Relaxed structures from a DFT study of gaseous Cr(PF3)3; name: tris(trifluorophosphine)chromium

They can include metastable forms and fragments. An ion may have rearranged or come apart. Learned potentials proposed many of the starting structures.

The neutral form of Cr(PF3)3 (1 Cr, 9 F and 3 P atoms, quintet), relaxed in ωB97X-D3(BJ):
13
pbc="F F F"
Cr -0.171 -0.605 0.38
F 2.054 1.827 -0.428
P 0.762 1.023 -0.849
F 1.2 0.878 -2.359
F -0.226 2.232 -1.013
F 0.024 -0.222 3.854
P 0.385 0.299 2.414
F -0.093 1.773 2.628
F 1.923 0.458 2.657
F -2.159 -0.785 -2.223
P -1.231 -1.688 -1.347
F -0.272 -2.261 -2.442
F -2.195 -2.929 -1.273

The cation of Cr(PF3)3 (1 Cr, 9 F and 3 P atoms, charge +1, sextet), relaxed in ωB97X-D3(BJ):
13
pbc="F F F"
Cr 0.011 0.009 -0.017
F 2.189 2.67 -0.681
P 1.183 1.74 -1.392
F 2.037 1.226 -2.569
F 0.272 2.767 -2.096
F -0.5 -1.097 3.257
P 0.253 -0.001 2.473
F -0.21 1.269 3.217
F 1.685 -0.174 3.019
F -2.089 -1.399 -2.443
P -1.434 -1.731 -1.086
F -0.738 -3.071 -1.405
F -2.659 -2.209 -0.277

The anion of Cr(PF3)3 (1 Cr, 9 F and 3 P atoms, charge -1, sextet), relaxed in ωB97X-D3(BJ):
13
pbc="F F F"
Cr -0.23 -0.471 0.36
F 2.135 1.809 -0.416
P 0.858 0.965 -0.895
F 1.532 0.581 -2.295
F 0.068 2.236 -1.453
F -0.114 -0.373 3.771
P 0.303 0.301 2.38
F -0.116 1.776 2.831
F 1.837 0.486 2.765
F -2.269 -0.759 -2.256
P -1.287 -1.544 -1.269
F -0.44 -2.218 -2.438
F -2.279 -2.788 -1.085
